Relaxed crystal structures

Mg3Sn2B4 (P-3m1), relaxed in r2SCAN+rVV10:
{"group": "P-3m1", "cell": {"a": 3.143, "c": 15.11}, "sites": [["Mg", "1a", 0, 0, 0], ["Mg", "2c", 0, 0, 0.222], ["B", "2d", "1/3", "2/3", 0.1144], ["B", "2d", "1/3", "2/3", 0.8858], ["Sn", "2d", "1/3", "2/3", 0.3951]]}

Ta8SnBi (P4mm), relaxed in r2SCAN+rVV10:
{"group": "P4mm", "cell": {"a": 3.375, "c": 17.59}, "sites": [["Sn", "1a", 0, 0, 0], ["Ta", "1b", 0.5, 0.5, 0.0969], ["Ta", "1a", 0, 0, 0.1812], ["Ta", "1b", 0.5, 0.5, 0.2729], ["Ta", "1a", 0, 0, 0.3652], ["Ta", "1b", 0.5, 0.5, 0.4542], ["Ta", "1a", 0, 0, 0.5466], ["Ta", "1b", 0.5, 0.5, 0.6375], ["Ta", "1a", 0, 0, 0.7201], ["Bi", "1b", 0.5, 0.5, 0.8257]]}

Nb14Sn3Bi2 (P4mm), relaxed in r2SCAN+rVV10:
{"group": "P4mm", "cell": {"a": 4.813, "c": 17.464}, "sites": [["Sn", "1a", 0, 0, 0], ["Sn", "2c", 0.5, 0, 0.1072], ["Nb", "1a", 0, 0, 0.2042], ["Nb", "1b", 0.5, 0.5, 0.2046], ["Nb", "2c", 0.5, 0, 0.2874], ["Nb", "1a", 0, 0, 0.38], ["Nb", "1b", 0.5, 0.5, 0.3792], ["Nb", "2c", 0.5, 0, 0.4702], ["Nb", "1a", 0, 0, 0.561], ["Nb", "1b", 0.5, 0.5, 0.5608], ["Nb", "2c", 0.5, 0, 0.6529], ["Nb", "1a", 0, 0, 0.736], ["Nb", "1b", 0.5, 0.5, 0.7374], ["Bi", "2c", 0.5, 0, 0.84]]}

Mo15Sn2Bi2 (P4/mmm), relaxed in r2SCAN+rVV10:
{"group": "P4/mmm", "cell": {"a": 3.162, "c": 34.913}, "sites": [["Mo", "1a", 0, 0, 0], ["Mo", "2h", 0.5, 0.5, 0.0447], ["Mo", "2g", 0, 0, 0.0899], ["Mo", "2h", 0.5, 0.5, 0.1342], ["Mo", "2g", 0, 0, 0.1801], ["Mo", "2h", 0.5, 0.5, 0.2235], ["Mo", "2g", 0, 0, 0.2697], ["Mo", "2h", 0.5, 0.5, 0.3114], ["Sn", "2g", 0, 0, 0.3631], ["Bi", "2g", 0, 0, 0.448]]}

Mo15Sn2Bi3 (P4/mmm), relaxed in r2SCAN+rVV10:
{"group": "P4/mmm", "cell": {"a": 3.159, "c": 38.318}, "sites": [["Mo", "1a", 0, 0, 0], ["Mo", "2h", 0.5, 0.5, 0.0408], ["Mo", "2g", 0, 0, 0.082], ["Mo", "2h", 0.5, 0.5, 0.1224], ["Mo", "2g", 0, 0, 0.1642], ["Mo", "2h", 0.5, 0.5, 0.2039], ["Mo", "2g", 0, 0, 0.246], ["Mo", "2h", 0.5, 0.5, 0.2838], ["Sn", "2g", 0, 0, 0.3319], ["Bi", "2g", 0, 0, 0.411], ["Bi", "1b", 0, 0, 0.5]]}

W15Sn2Bi3 (P4/mmm), relaxed in r2SCAN+rVV10:
{"group": "P4/mmm", "cell": {"a": 3.174, "c": 38.445}, "sites": [["W", "1a", 0, 0, 0], ["W", "2h", 0.5, 0.5, 0.0409], ["W", "2g", 0, 0, 0.0821], ["W", "2h", 0.5, 0.5, 0.1228], ["W", "2g", 0, 0, 0.1643], ["W", "2h", 0.5, 0.5, 0.2043], ["W", "2g", 0, 0, 0.2463], ["W", "2h", 0.5, 0.5, 0.2845], ["Sn", "2g", 0, 0, 0.3323], ["Bi", "2g", 0, 0, 0.4112], ["Bi", "1b", 0, 0, 0.5]]}

W23Sn3Bi3 (P4mm), relaxed in r2SCAN+rVV10:
{"group": "P4mm", "cell": {"a": 3.171, "c": 54.004}, "sites": [["W", "1a", 0, 0, 0], ["W", "1b", 0.5, 0.5, 0.0292], ["W", "1a", 0, 0, 0.0584], ["W", "1b", 0.5, 0.5, 0.0876], ["W", "1a", 0, 0, 0.1168], ["W", "1b", 0.5, 0.5, 0.1459], ["W", "1a", 0, 0, 0.1752], ["W", "1b", 0.5, 0.5, 0.2043], ["W", "1a", 0, 0, 0.2338], ["W", "1b", 0.5, 0.5, 0.2624], ["W", "1a", 0, 0, 0.2922], ["W", "1b", 0.5, 0.5, 0.3196], ["Sn", "1a", 0, 0, 0.3532], ["Bi", "1a", 0, 0, 0.4085], ["Sn", "1a", 0, 0, 0.4704], ["Bi", "1a", 0, 0, 0.5263], ["Bi", "1a", 0, 0, 0.5915], ["Sn", "1a", 0, 0, 0.6468], ["W", "1b", 0.5, 0.5, 0.6804], ["W", "1a", 0, 0, 0.7078], ["W", "1b", 0.5, 0.5, 0.7376], ["W", "1a", 0, 0, 0.7662], ["W", "1b", 0.5, 0.5, 0.7957], ["W", "1a", 0, 0, 0.8248], ["W", "1b", 0.5, 0.5, 0.8541], ["W", "1a", 0, 0, 0.8832], ["W", "1b", 0.5, 0.5, 0.9124], ["W", "1a", 0, 0, 0.9416], ["W", "1b", 0.5, 0.5, 0.9708]]}

W8SnBi (P4/mmm), relaxed in r2SCAN+rVV10:
{"group": "P4/mmm", "cell": {"a": 3.178, "c": 54.374}, "sites": [["Sn", "1a", 0, 0, 0], ["W", "2h", 0.5, 0.5, 0.0325], ["W", "2g", 0, 0, 0.0597], ["W", "2h", 0.5, 0.5, 0.0891], ["W", "2g", 0, 0, 0.1176], ["W", "2h", 0.5, 0.5, 0.1467], ["W", "2g", 0, 0, 0.1756], ["W", "2h", 0.5, 0.5, 0.2047], ["W", "2g", 0, 0, 0.2336], ["W", "2h", 0.5, 0.5, 0.2628], ["W", "2g", 0, 0, 0.2911], ["W", "2h", 0.5, 0.5, 0.3207], ["W", "2g", 0, 0, 0.3477], ["Sn", "2h", 0.5, 0.5, 0.3815], ["Bi", "2h", 0.5, 0.5, 0.4373], ["Bi", "1d", 0.5, 0.5, 0.5]]}

W8SnBi (I4mm), relaxed in r2SCAN+rVV10:
{"group": "I4mm", "cell": {"a": 3.176, "c": 73.278}, "sites": [["W", "2a", 0, 0, 0], ["W", "2a", 0, 0, 0.5202], ["W", "2a", 0, 0, 0.042], ["W", "2a", 0, 0, 0.5631], ["W", "2a", 0, 0, 0.0847], ["W", "2a", 0, 0, 0.6062], ["W", "2a", 0, 0, 0.1277], ["W", "2a", 0, 0, 0.6492], ["W", "2a", 0, 0, 0.1707], ["W", "2a", 0, 0, 0.6922], ["W", "2a", 0, 0, 0.2138], ["W", "2a", 0, 0, 0.7352], ["W", "2a", 0, 0, 0.2569], ["W", "2a", 0, 0, 0.7779], ["W", "2a", 0, 0, 0.2998], ["W", "2a", 0, 0, 0.82], ["Sn", "2a", 0, 0, 0.3445], ["Bi", "2a", 0, 0, 0.3853], ["Sn", "2a", 0, 0, 0.429], ["Bi", "2a", 0, 0, 0.4731]]}

W23Sn3Bi3 (P4/nmm), relaxed in r2SCAN+rVV10:
{"group": "P4/nmm", "origin": 2, "cell": {"a": 3.165, "c": 109.117}, "sites": [["W", "2c", 0.25, 0.25, 0.0072], ["W", "2c", 0.25, 0.25, 0.9783], ["W", "2c", 0.25, 0.25, 0.0362], ["W", "2c", 0.25, 0.25, 0.9493], ["W", "2c", 0.25, 0.25, 0.0651], ["W", "2c", 0.25, 0.25, 0.9204], ["W", "2c", 0.25, 0.25, 0.0941], ["W", "2c", 0.25, 0.25, 0.8915], ["W", "2c", 0.25, 0.25, 0.123], ["W", "2c", 0.25, 0.25, 0.8625], ["W", "2c", 0.25, 0.25, 0.152], ["W", "2c", 0.25, 0.25, 0.8336], ["W", "2c", 0.25, 0.25, 0.1809], ["W", "2c", 0.25, 0.25, 0.8046], ["W", "2c", 0.25, 0.25, 0.2098], ["W", "2c", 0.25, 0.25, 0.7757], ["W", "2c", 0.25, 0.25, 0.2388], ["W", "2c", 0.25, 0.25, 0.7467], ["W", "2c", 0.25, 0.25, 0.2677], ["W", "2c", 0.25, 0.25, 0.7177], ["W", "2c", 0.25, 0.25, 0.2964], ["W", "2c", 0.25, 0.25, 0.6888], ["W", "2c", 0.25, 0.25, 0.3248], ["Sn", "2c", 0.25, 0.25, 0.6585], ["Bi", "2c", 0.25, 0.25, 0.6309], ["Sn", "2c", 0.25, 0.25, 0.6009], ["Bi", "2c", 0.25, 0.25, 0.5727], ["Sn", "2c", 0.25, 0.25, 0.5434], ["Bi", "2c", 0.25, 0.25, 0.5155]]}

W23Sn3Bi3 (Pma2), relaxed in r2SCAN+rVV10:
{"group": "Pma2", "cell": {"a": 4.485, "b": 4.486, "c": 53.965}, "sites": [["W", "2c", 0.25, 0.25, 0], ["W", "2c", 0.25, 0.75, 0.0292], ["W", "2c", 0.25, 0.25, 0.0584], ["W", "2c", 0.25, 0.75, 0.0877], ["W", "2c", 0.25, 0.25, 0.1169], ["W", "2c", 0.25, 0.75, 0.1461], ["W", "2c", 0.25, 0.25, 0.1754], ["W", "2c", 0.25, 0.75, 0.2045], ["W", "2c", 0.25, 0.25, 0.234], ["W", "2c", 0.25, 0.75, 0.2626], ["W", "2c", 0.25, 0.2499, 0.2924], ["W", "2c", 0.25, 0.7497, 0.3198], ["Sn", "2c", 0.25, 0.2498, 0.354], ["Sn", "2c", 0.25, 0.2493, 0.4081], ["Bi", "2c", 0.25, 0.2314, 0.4691], ["Bi", "2c", 0.25, 0.2693, 0.5263], ["Bi", "2c", 0.25, 0.2308, 0.5913], ["Sn", "2c", 0.25, 0.2507, 0.6467], ["W", "2c", 0.25, 0.7509, 0.6802], ["W", "2c", 0.25, 0.25, 0.7076], ["W", "2c", 0.25, 0.75, 0.7375], ["W", "2c", 0.25, 0.25, 0.766], ["W", "2c", 0.25, 0.75, 0.7955], ["W", "2c", 0.25, 0.25, 0.8246], ["W", "2c", 0.25, 0.75, 0.854], ["W", "2c", 0.25, 0.25, 0.8831], ["W", "2c", 0.25, 0.75, 0.9123], ["W", "2c", 0.25, 0.25, 0.9416], ["W", "2c", 0.25, 0.75, 0.9708]]}
